Relaxed surfaces of N22Be23Si5 (Pm)

Miller indices refer to the conventional cell with roughly a = 4.9 Å, b = 2.9 Å, c = 26.3 Å, beta = 93.6°. A slab's termination, or an adsorbate's site, needn't be the most stable one. Unless it was free, the lattice is the bulk crystal's, which may come from another functional.

A (100) slab (69 Be, 66 N and 15 Si atoms), relaxed in r2SCAN with the first 68 atoms held:
150
Lattice="2.8569 0 0 0 26.2114 0 0 0 28.9796" pbc="T T F"
N 1.428 0.076 11.178
Be 1.428 24.099 11.311
N 1.428 21.461 11.476
Be 1.428 19.298 11.615
N 1.428 16.6 11.796
Be 1.428 14.546 11.881
Be 0 25.667 12.031
N 1.428 11.989 12.06
N 0 23.99 12.143
Be 1.428 10.182 12.192
Be 0 22.369 12.248
N 1.428 7.346 12.363
Be 1.428 5.533 12.487
N 1.428 2.663 12.668
Be 0 16.053 12.688
Be 1.428 0.994 12.752
Si 0 12.571 12.835
N 0 14.331 12.762
Si 0 7.925 13.145
N 0 9.701 13.067
Be 1.428 20.913 13.17
N 1.428 19.238 13.269
N 0 5.036 13.359
Be 1.428 17.625 13.383
Si 0 3.269 13.479
N 0 0.232 13.632
Be 0 24.267 13.778
N 0 21.631 13.947
Be 0 19.427 14.085
N 0 16.851 14.241
Be 0 14.508 14.445
N 0 12.139 14.514
Be 1.428 25.841 14.511
N 1.428 24.157 14.612
Si 0 10.365 14.672
Be 1.428 22.535 14.713
N 0 7.47 14.819
Si 0 5.696 14.973
N 0 2.832 15.128
Be 1.428 16.18 15.071
N 1.428 14.528 15.217
Be 0 1.21 15.253
Be 1.428 12.763 15.321
N 1.428 9.885 15.517
Be 1.428 8.064 15.621
Be 0 21.065 15.628
N 0 19.375 15.743
N 1.428 5.23 15.822
Be 0 17.747 15.833
Be 1.428 3.399 15.894
N 1.428 0.39 16.114
Be 1.428 24.413 16.247
N 1.428 21.775 16.412
Be 1.428 19.611 16.551
N 1.428 16.914 16.731
Be 1.428 14.86 16.816
N 1.428 12.303 16.996
Be 0 25.98 16.967
Be 1.428 10.495 17.128
N 0 24.303 17.078
Be 0 22.683 17.184
N 1.428 7.659 17.299
Be 1.428 5.846 17.423
N 1.428 2.976 17.604
Be 0 16.367 17.623
Be 1.428 1.308 17.688
N 0 14.645 17.698
Si 0 12.885 17.771
N 1.428 11.504 7.107
Be 1.428 14.53 7.2
N 1.428 16.161 7.166
N 1.428 6.927 7.463
Be 1.428 9.947 7.459
Si 0 12.178 7.737
N 0 13.915 7.707
N 1.428 2.253 7.785
Be 1.428 5.34 7.774
Be 0 15.953 7.755
Be 1.428 0.701 8.077
Si 0 7.551 8.148
N 0 9.324 8.103
Be 1.428 17.369 8.325
N 0 4.684 8.389
N 1.428 18.974 8.383
Si 0 2.898 8.497
Be 1.428 20.56 8.454
N 0 26.086 8.745
N 0 21.363 9.046
Be 0 24.321 8.972
Be 0 18.958 9.151
Be 0 14.076 9.447
N 0 16.626 9.377
N 0 11.815 9.53
Be 1.428 22.245 9.629
N 1.428 23.916 9.588
Be 1.428 25.598 9.649
Si 0 10.067 9.725
N 0 7.139 9.88
Si 0 5.391 10.042
Be 1.428 15.891 10.065
N 0 2.531 10.199
N 1.428 14.204 10.245
Be 1.428 12.438 10.331
Be 0 0.941 10.378
N 1.428 9.556 10.567
Be 1.428 7.751 10.661
Be 0 20.764 10.671
N 0 19.066 10.84
N 1.428 4.899 10.878
Be 0 17.421 10.897
Be 1.428 3.106 10.951
N 0 10.032 18.008
Be 1.428 21.233 18.035
Si 0 8.263 18.059
N 1.428 19.567 18.233
N 0 5.36 18.299
Be 1.428 17.941 18.319
Si 0 3.602 18.4
N 0 0.52 18.54
Be 0 24.66 18.689
N 0 21.909 18.842
Be 0 19.875 18.993
N 0 17.193 19.213
Be 0 14.806 19.415
Be 1.428 26.165 19.429
N 0 12.465 19.495
Be 1.428 22.887 19.543
N 1.428 24.464 19.502
Si 0 10.663 19.674
N 0 7.798 19.78
Si 0 6.007 19.967
N 0 3.152 20.097
Be 1.428 13.201 20.075
N 1.428 14.803 20.147
Be 1.428 16.361 20.077
Be 0 1.522 20.322
Be 1.428 8.516 20.311
N 1.428 10.147 20.435
Be 0 21.504 20.49
Be 1.428 3.87 20.595
Be 0 18.163 20.576
N 1.428 5.504 20.735
N 0 19.758 20.764
N 1.428 0.621 21.023
Be 1.428 24.754 21.168
Be 1.428 20.298 21.317
N 1.428 22.04 21.288
Be 0 26.181 21.75
Be 0 23.063 21.909
N 0 24.591 21.969

A (100) slab (69 Be, 66 N and 15 Si atoms), relaxed in r2SCAN with the first 67 atoms held:
150
Lattice="2.8569 0 0 0 26.2114 0 0 0 28.7928" pbc="T T F"
Si 0 5.382 11.14
Be 1.428 15.866 11.238
N 0 2.518 11.296
Be 0 0.896 11.42
N 1.428 14.214 11.385
Be 1.428 12.449 11.489
N 1.428 9.571 11.684
Be 1.428 7.75 11.788
Be 0 20.751 11.796
N 0 19.062 11.91
N 1.428 4.917 11.989
Be 0 17.433 12.001
Be 1.428 3.085 12.061
N 1.428 0.076 12.281
Be 1.428 24.099 12.414
N 1.428 21.461 12.579
Be 1.428 19.298 12.719
N 1.428 16.6 12.899
Be 1.428 14.546 12.984
Be 0 25.667 13.134
N 1.428 11.989 13.163
N 0 23.99 13.246
Be 1.428 10.182 13.295
Be 0 22.369 13.351
N 1.428 7.346 13.466
Be 1.428 5.533 13.59
N 1.428 2.663 13.771
Be 0 16.053 13.791
Be 1.428 0.994 13.855
Si 0 12.571 13.938
N 0 14.331 13.865
Si 0 7.925 14.248
N 0 9.701 14.17
Be 1.428 20.913 14.273
N 1.428 19.238 14.372
N 0 5.036 14.462
Be 1.428 17.625 14.486
Si 0 3.269 14.582
N 0 0.232 14.735
Be 0 24.267 14.881
N 0 21.631 15.05
Be 0 19.427 15.188
N 0 16.851 15.344
Be 0 14.508 15.548
N 0 12.139 15.617
Be 1.428 25.841 15.614
N 1.428 24.157 15.715
Si 0 10.365 15.775
Be 1.428 22.535 15.816
N 0 7.47 15.922
Si 0 5.696 16.076
N 0 2.832 16.231
Be 1.428 16.18 16.174
N 1.428 14.528 16.32
Be 0 1.21 16.356
Be 1.428 12.763 16.424
N 1.428 9.885 16.62
Be 1.428 8.064 16.724
Be 0 21.065 16.731
N 0 19.375 16.846
N 1.428 5.23 16.925
Be 0 17.747 16.936
Be 1.428 3.399 16.997
N 1.428 0.39 17.217
Be 1.428 24.413 17.35
N 1.428 21.775 17.515
Be 1.428 19.611 17.654
N 0 18.636 7.017
Be 0 20.225 6.965
Be 0 17.129 7.297
N 1.428 21.029 7.567
N 1.428 25.844 7.643
Be 1.428 24.186 7.682
Be 1.428 18.918 7.787
N 1.428 16.224 8.045
Be 0 22.045 7.962
N 1.428 11.589 8.221
Be 1.428 14.538 8.211
N 0 23.627 8.17
Be 0 25.545 8.212
N 1.428 6.981 8.566
Be 1.428 9.995 8.576
N 0 14.009 8.815
Be 1.428 0.748 8.902
N 1.428 2.375 8.871
Be 1.428 5.367 8.88
Si 0 12.223 8.877
Be 0 15.833 8.959
N 0 9.382 9.213
Si 0 7.571 9.269
Be 1.428 20.629 9.284
N 0 4.739 9.502
N 1.428 18.947 9.463
Si 0 2.924 9.606
Be 1.428 17.393 9.676
Be 0 23.829 9.881
N 0 26.167 9.887
Be 0 19.268 10.249
N 0 21.248 10.161
N 0 16.553 10.459
N 0 11.863 10.649
Be 0 14.057 10.615
Be 1.428 25.517 10.631
N 1.428 23.806 10.739
Si 0 10.077 10.844
Be 1.428 22.169 10.83
N 0 7.165 10.997
N 1.428 16.95 17.804
Be 1.428 14.857 17.915
N 1.428 12.309 18.135
Be 0 25.955 18.054
Be 0 22.686 18.201
N 0 24.298 18.171
Be 1.428 10.523 18.255
N 1.428 7.666 18.432
Be 1.428 5.885 18.523
Be 1.428 1.308 18.74
N 1.428 2.974 18.718
Be 0 16.396 18.694
N 0 14.658 18.781
Si 0 12.916 18.904
N 0 10.04 19.13
Be 1.428 21.294 19.142
Si 0 8.29 19.185
N 0 5.377 19.399
N 1.428 19.62 19.42
Si 0 3.646 19.465
Be 1.428 17.95 19.585
N 0 0.548 19.685
Be 0 24.427 19.829
Be 0 20.105 19.963
N 0 21.899 19.956
N 0 17.116 20.263
Be 0 14.971 20.502
Be 1.428 25.948 20.523
N 0 12.485 20.624
Be 1.428 22.819 20.571
N 1.428 24.373 20.609
Si 0 10.705 20.801
N 0 7.792 20.91
Be 0 1.54 21.005
Be 1.428 16.428 21.014
Si 0 6.016 21.077
N 0 3.122 21.16
Be 1.428 13.286 21.18
N 1.428 14.871 21.246
Be 1.428 8.536 21.434
N 1.428 10.151 21.546
Be 1.428 3.842 21.691
N 1.428 5.462 21.823

A (10-1) slab (69 Be, 66 N and 15 Si atoms), relaxed in r2SCAN with the first 63 atoms held:
150
Lattice="2.8569 0 0 0 26.3638 0 0 0 28.6556" pbc="T T F"
N 1.428 9.05 11.241
N 0 16.132 11.292
Be 1.428 11.914 11.587
Be 0 18.692 11.621
Be 1.428 0.218 11.767
N 1.428 13.667 11.816
N 0 20.882 11.898
N 1.428 1.873 11.997
Be 1.428 15.317 11.981
Be 0 23.503 12.225
Be 1.428 4.726 12.357
N 0 25.669 12.489
N 1.428 6.53 12.574
Be 1.428 21.627 12.819
Si 0 2.316 12.907
Be 1.428 9.348 12.937
Be 0 16.714 13.023
N 1.428 23.239 13.023
N 0 4.075 13.12
N 1.428 11.149 13.146
N 0 18.33 13.24
Be 1.428 24.912 13.24
Be 1.428 13.694 13.448
Be 0 20.011 13.443
Si 0 6.953 13.451
N 0 8.712 13.707
N 1.428 15.727 13.75
Si 0 11.575 14.016
Be 1.428 18.411 14.078
N 0 13.317 14.274
N 1.428 20.562 14.346
Be 0 26.326 14.264
N 0 1.579 14.446
Be 0 15.023 14.523
Be 1.428 23.185 14.677
Si 0 4.421 14.829
N 0 6.192 15.01
N 1.428 25.359 14.957
Be 1.428 1.992 15.304
Be 0 21.31 15.274
Si 0 9.064 15.408
Be 1.428 16.437 15.5
N 0 22.921 15.474
N 1.428 3.805 15.576
N 0 10.836 15.585
N 1.428 18.043 15.691
Be 0 24.589 15.678
Be 1.428 6.626 15.909
Be 1.428 19.706 15.906
Be 0 13.176 15.96
N 1.428 8.434 16.148
N 0 15.516 16.199
Be 1.428 11.298 16.494
Be 0 18.076 16.528
N 1.428 13.051 16.723
Be 1.428 25.966 16.674
N 0 20.266 16.805
N 1.428 1.257 16.904
Be 1.428 14.701 16.888
Be 0 22.888 17.132
Be 1.428 4.11 17.264
N 0 25.053 17.396
N 1.428 5.914 17.482
Be 1.428 0.759 7.149
N 1.428 2.342 7.136
Be 0 24.417 7.533
N 0 26.158 7.639
Be 1.428 5.427 7.69
N 1.428 7.065 7.684
Si 0 2.863 7.951
Be 1.428 22.214 8.057
N 1.428 23.855 8.054
N 0 4.659 8.155
N 1.428 11.678 8.199
Be 1.428 10.046 8.266
Be 0 17.291 8.321
N 0 18.842 8.365
Be 0 20.445 8.447
Si 0 7.536 8.482
Be 1.428 25.561 8.479
Be 1.428 14.567 8.717
N 0 9.319 8.769
N 1.428 16.278 8.871
Si 0 12.175 8.965
N 0 13.951 9.218
Be 1.428 18.913 9.15
N 1.428 21.204 9.427
Be 0 0.613 9.507
N 0 2.208 9.555
Be 0 15.676 9.699
Be 1.428 23.732 9.783
Si 0 5.043 9.922
N 0 6.805 10.092
N 1.428 25.99 10.096
Be 1.428 2.625 10.405
Be 0 21.881 10.369
Si 0 9.703 10.518
N 0 23.529 10.543
N 1.428 4.415 10.642
N 0 11.504 10.634
Be 1.428 17.058 10.682
N 1.428 18.657 10.794
Be 0 25.189 10.83
Be 1.428 7.223 10.998
Be 0 13.626 11.04
Be 1.428 20.305 11.007
Be 1.428 20.995 17.745
Si 0 1.733 17.805
Be 1.428 8.761 17.885
N 1.428 22.63 17.899
N 0 3.476 18.019
Be 0 16.052 17.975
N 1.428 10.534 18.071
Be 1.428 24.307 18.142
N 0 17.691 18.194
Si 0 6.38 18.349
Be 1.428 13.161 18.376
Be 0 19.397 18.405
N 0 8.114 18.621
N 1.428 15.079 18.586
Si 0 11.001 18.945
Be 1.428 17.655 19.05
N 0 12.724 19.178
N 1.428 20.032 19.177
Be 0 25.722 19.246
N 0 0.995 19.378
Be 0 14.464 19.463
Be 1.428 22.552 19.586
Si 0 3.807 19.79
N 1.428 24.753 19.812
N 0 5.59 19.939
Be 1.428 1.591 20.01
Be 0 20.775 20.228
N 0 22.39 20.326
N 1.428 3.167 20.444
Si 0 8.447 20.39
Be 0 23.994 20.387
N 0 10.224 20.541
Be 1.428 6.204 20.603
N 1.428 17.431 20.753
Be 1.428 19.326 20.803
Be 0 12.659 20.923
Be 1.428 15.836 20.89
N 1.428 7.77 21.02
N 0 14.824 21.168
Be 1.428 10.878 21.251
Be 0 17.95 21.292
N 0 19.602 21.408
N 1.428 12.411 21.637
Be 1.428 13.966 21.749

A (101) slab (69 Be, 66 N and 15 Si atoms), relaxed in r2SCAN with the first 75 atoms held:
150
Lattice="2.8569 0 0 0 26.9805 0 0 0 29.7541" pbc="T T F"
N 0 7.251 11.502
N 1.428 9.753 11.747
N 1.428 16.886 11.655
N 0 26.899 11.66
Si 0 5.536 11.978
Be 1.428 14.882 12.114
Be 1.428 7.982 12.182
Be 1.428 21.377 12.217
Be 0 24.786 12.202
Be 0 16.511 12.632
N 1.428 19.749 12.621
Be 1.428 26.468 12.634
N 0 2.749 12.655
N 1.428 12.401 12.758
N 0 22.225 12.85
N 1.428 5.233 12.898
N 0 14.832 13.02
Be 1.428 18.184 13.028
N 1.428 24.831 13.041
Be 0 1.177 13.074
Be 1.428 10.648 13.219
Be 1.428 3.446 13.304
Si 0 13.115 13.414
Be 0 20.084 13.389
Be 1.428 23.254 13.437
N 1.428 7.892 13.906
N 0 17.58 14.013
N 1.428 0.528 14.071
N 0 10.336 14.167
Be 1.428 6.132 14.359
Si 0 8.604 14.568
Be 0 15.313 14.642
Be 0 21.976 14.606
Be 1.428 25.381 14.601
Be 0 0.073 15.023
Be 1.428 17.072 14.952
N 0 20.337 15.028
N 1.428 3.343 15.062
N 0 12.998 15.144
N 1.428 22.818 15.247
N 0 5.803 15.307
Be 1.428 1.718 15.45
N 1.428 15.475 15.398
Be 0 18.752 15.415
N 0 25.426 15.439
Si 0 11.282 15.623
Si 0 4.087 15.748
Be 1.428 13.758 15.823
Be 1.428 20.716 15.779
Be 0 23.852 15.839
N 0 8.463 16.297
N 0 1.13 16.455
N 1.428 10.965 16.542
N 1.428 18.097 16.45
Si 0 6.747 16.773
Be 1.428 16.094 16.909
Be 1.428 9.193 16.977
Be 1.428 22.588 17.012
Be 0 25.998 16.997
Be 1.428 0.699 17.429
Be 0 17.723 17.427
N 1.428 20.961 17.416
N 0 3.96 17.45
N 1.428 13.613 17.553
N 0 23.437 17.645
N 1.428 6.445 17.693
N 0 16.043 17.815
Be 1.428 19.395 17.823
N 1.428 26.042 17.836
Be 0 2.388 17.869
Be 1.428 11.86 18.014
Be 1.428 4.657 18.099
Si 0 14.326 18.209
Be 0 21.296 18.184
Be 1.428 24.466 18.232
N 1.428 15.743 7.027
Be 1.428 17.271 6.977
Be 1.428 14.174 7.451
N 1.428 18.636 7.685
Be 1.428 20.203 7.693
Be 0 22.959 7.677
Be 0 15.784 7.877
N 1.428 11.096 7.968
N 1.428 23.632 8.014
N 0 13.607 8.099
N 0 21.263 8.118
Be 1.428 25.197 8.181
Si 0 11.889 8.452
Be 1.428 9.625 8.607
Be 0 18.279 8.651
Be 1.428 22.018 8.848
N 1.428 6.614 9.166
N 0 9.1 9.349
N 0 16.519 9.331
N 1.428 26.083 9.403
Si 0 7.36 9.726
Be 1.428 5.111 9.763
Be 0 14.065 9.764
Be 0 20.686 9.879
Be 1.428 15.921 10.027
Be 1.428 24.321 9.983
N 0 19.093 10.222
Be 0 25.877 10.223
N 1.428 2.095 10.309
N 0 11.804 10.294
N 0 4.566 10.485
N 1.428 21.635 10.488
Be 1.428 0.497 10.607
N 1.428 14.286 10.558
Be 0 17.468 10.651
N 0 24.157 10.68
Si 0 10.119 10.816
Si 0 2.825 10.908
Be 1.428 12.563 10.953
Be 1.428 19.33 11.004
Be 0 22.601 11.082
N 1.428 9.115 18.729
N 0 18.829 18.831
N 1.428 1.687 18.855
N 0 11.567 18.975
Be 1.428 7.37 19.152
Be 0 23.25 19.321
Si 0 9.846 19.359
Be 1.428 26.69 19.401
Be 0 16.525 19.469
N 1.428 4.606 19.821
Be 1.428 18.172 19.855
N 0 21.585 19.904
N 0 14.229 19.983
N 1.428 23.922 20.018
Be 0 1.209 20.07
N 0 7.059 20.103
Be 0 19.981 20.06
Be 1.428 2.89 20.212
N 1.428 16.647 20.192
N 0 26.556 20.222
Si 0 5.346 20.441
Be 1.428 15.064 20.415
Be 1.428 22.22 20.354
Be 0 25.049 20.438
Si 0 12.499 20.492
N 0 2.472 21.076
N 0 9.691 21.148
N 1.428 12.125 21.336
Be 1.428 10.505 21.527
Si 0 7.962 21.636
Be 0 3.548 22.094
N 0 5.123 22.244
N 1.428 7.558 22.473
Be 1.428 5.928 22.614

A (10-2) slab (69 Be, 66 N and 15 Si atoms), relaxed in r2SCAN with the first 74 atoms held:
150
Lattice="2.8569 0 0 0 27.4223 0 0 0 29.036" pbc="T T F"
Be 0 15.474 11.148
N 0 4.767 11.219
Si 0 10.24 11.205
N 1.428 2.317 11.349
Be 0 22.297 11.578
N 1.428 14.373 11.686
N 0 17.026 11.65
Be 1.428 25.408 11.678
N 0 11.909 11.77
Be 1.428 20.344 11.826
Si 0 7.521 12.125
Be 1.428 5.032 12.181
Be 0 18.643 12.151
N 0 24.38 12.225
N 1.428 26.995 12.2
Be 0 13.542 12.321
N 1.428 21.894 12.316
Be 1.428 16.955 12.489
N 0 9.233 12.617
N 1.428 6.769 12.741
Be 1.428 23.502 12.828
Be 1.428 2.315 13.065
N 1.428 19.024 13.138
Si 0 27.268 13.175
Be 0 11.468 13.404
Be 1.428 14.758 13.535
N 1.428 4.051 13.602
Be 1.428 9.524 13.594
N 0 1.538 13.699
Be 1.428 21.545 13.933
N 1.428 16.304 14.011
N 1.428 11.209 14.132
N 0 13.727 14.058
Be 0 24.709 14.089
Be 0 19.593 14.185
Si 0 4.31 14.539
Be 1.428 6.758 14.463
Be 1.428 17.902 14.52
Be 1.428 12.802 14.59
N 1.428 23.634 14.597
N 0 26.267 14.557
N 0 21.143 14.67
Be 0 16.187 14.84
N 1.428 8.493 14.991
N 0 5.995 15.106
Be 0 22.747 15.17
Si 0 1.573 15.443
N 0 18.293 15.504
Be 1.428 26.52 15.475
Be 1.428 10.943 15.744
N 0 3.283 15.937
Si 0 8.756 15.923
Be 0 13.99 15.866
N 1.428 0.833 16.067
Be 0 20.813 16.296
N 1.428 12.889 16.404
N 0 15.542 16.368
Be 1.428 23.924 16.396
N 0 10.425 16.488
Be 1.428 18.86 16.544
Si 0 6.037 16.843
Be 1.428 3.548 16.899
Be 0 17.159 16.869
N 0 22.896 16.943
N 1.428 25.511 16.918
Be 0 12.058 17.039
N 1.428 20.41 17.033
Be 1.428 15.471 17.207
N 0 7.749 17.334
N 1.428 5.285 17.458
Be 1.428 22.017 17.546
Be 1.428 0.831 17.782
N 1.428 17.54 17.856
Si 0 25.784 17.892
Be 0 24.017 7.08
Be 1.428 26.701 7.263
N 1.428 23.316 7.395
N 1.428 0.866 7.51
Be 1.428 21.75 7.46
N 0 25.677 7.55
Be 1.428 24.915 8.314
Si 0 1.24 8.399
Be 1.428 3.82 8.602
N 1.428 20.794 8.624
N 0 2.998 8.924
N 1.428 5.454 8.885
Be 1.428 11.144 8.893
Be 0 13.366 8.889
Be 1.428 16.276 8.973
N 1.428 12.732 9.347
N 0 15.075 9.344
N 1.428 17.753 9.277
Be 1.428 22.577 9.275
Be 0 20.999 9.505
Be 1.428 19.367 9.593
Be 0 26.2 9.561
Si 0 5.744 9.753
N 0 0.358 9.874
Be 1.428 8.269 9.945
Be 1.428 14.376 9.939
N 1.428 25.19 9.945
N 0 22.661 9.985
Be 0 17.788 10.111
N 1.428 9.974 10.223
N 0 7.502 10.335
Be 0 24.21 10.489
Si 0 3.039 10.734
Be 1.428 0.582 10.775
N 0 19.739 10.777
Be 1.428 12.5 11.045
Be 0 9.937 18.105
Be 1.428 13.239 18.22
N 1.428 2.575 18.321
N 0 0.052 18.407
Be 1.428 8.015 18.351
N 0 12.249 18.742
N 1.428 14.759 18.682
Be 1.428 20.065 18.686
N 1.428 9.738 18.811
Be 0 23.182 18.898
Be 0 18.147 19.006
Be 1.428 16.492 19.244
Si 0 2.877 19.266
Be 1.428 5.273 19.264
Be 1.428 11.289 19.287
N 1.428 22.107 19.271
N 0 24.773 19.309
Be 0 14.938 19.36
N 0 19.682 19.396
Be 0 21.256 19.715
N 0 4.544 19.846
N 1.428 7.181 19.861
Be 1.428 25.261 20.033
N 0 16.586 20.082
Si 0 0.068 20.201
Be 1.428 9.073 20.323
Be 0 12.526 20.431
N 0 1.79 20.666
N 1.428 26.736 20.731
Si 0 7.33 20.914
N 1.428 11.701 21.092
N 0 9.071 21.193
Be 0 15.627 21.254
Be 1.428 2.271 21.435
N 0 14.056 21.375
Be 0 10.612 21.457
Si 0 4.536 21.7
Be 1.428 13.376 21.672
N 1.428 3.712 22.126
N 0 6.209 22.163
